Relaxed crystal structures

CoSi3P3 (P21), relaxed in r2SCAN+rVV10:
{"group": "P2_1", "cell": {"a": 5.889, "b": 5.698, "c": 12.716, "beta": 90.12}, "sites": [["Co", "2a", 0.0072, 0, 0.3786], ["Co", "2a", 0.4812, 0.0688, 0.8855], ["Si", "2a", 0.0635, 0.5367, 0.9273], ["Si", "2a", 0.0787, 0.3684, 0.4542], ["Si", "2a", 0.1733, 0.5055, 0.1804], ["Si", "2a", 0.3613, 0.9498, 0.4275], ["Si", "2a", 0.3725, 0.9704, 0.7229], ["Si", "2a", 0.4729, 0.9373, 0.1717], ["P", "2a", 0.0254, 0.1265, 0.6738], ["P", "2a", 0.1244, 0.1424, 0.9266], ["P", "2a", 0.1315, 0.111, 0.2199], ["P", "2a", 0.3463, 0.5773, 0.6795], ["P", "2a", 0.4141, 0.6978, 0.9505], ["P", "2a", 0.4389, 0.5522, 0.4274]]}

IrSi3P3 (P1), relaxed in r2SCAN+rVV10:
{"group": "P1", "cell": {"a": 4.895, "b": 4.914, "c": 5.483, "alpha": 108.79, "beta": 108.06, "gamma": 95.17}, "sites": [["Ir", "1a", 0, 0, 0], ["Si", "1a", 0.2909, 0.8432, 0.3417], ["Si", "1a", 0.4161, 0.4027, 0.1384], ["Si", "1a", 0.5966, 0.5925, 0.8656], ["P", "1a", 0.1613, 0.7093, 0.655], ["P", "1a", 0.7087, 0.1625, 0.6493], ["P", "1a", 0.8491, 0.2943, 0.3505]]}

OsSi4P4 (P1), relaxed in r2SCAN+rVV10:
{"group": "P1", "cell": {"a": 4.951, "b": 5.626, "c": 6.179, "alpha": 85.62, "beta": 68.35, "gamma": 70.86}, "sites": [["Os", "1a", 0, 0, 0], ["Si", "1a", 0.237, 0.3456, 0.4331], ["Si", "1a", 0.3622, 0.5948, 0.8811], ["Si", "1a", 0.6695, 0.7766, 0.2288], ["Si", "1a", 0.8434, 0.9744, 0.689], ["P", "1a", 0.1603, 0.0165, 0.3198], ["P", "1a", 0.3414, 0.2281, 0.7589], ["P", "1a", 0.6216, 0.4118, 0.1238], ["P", "1a", 0.7678, 0.6419, 0.5644]]}
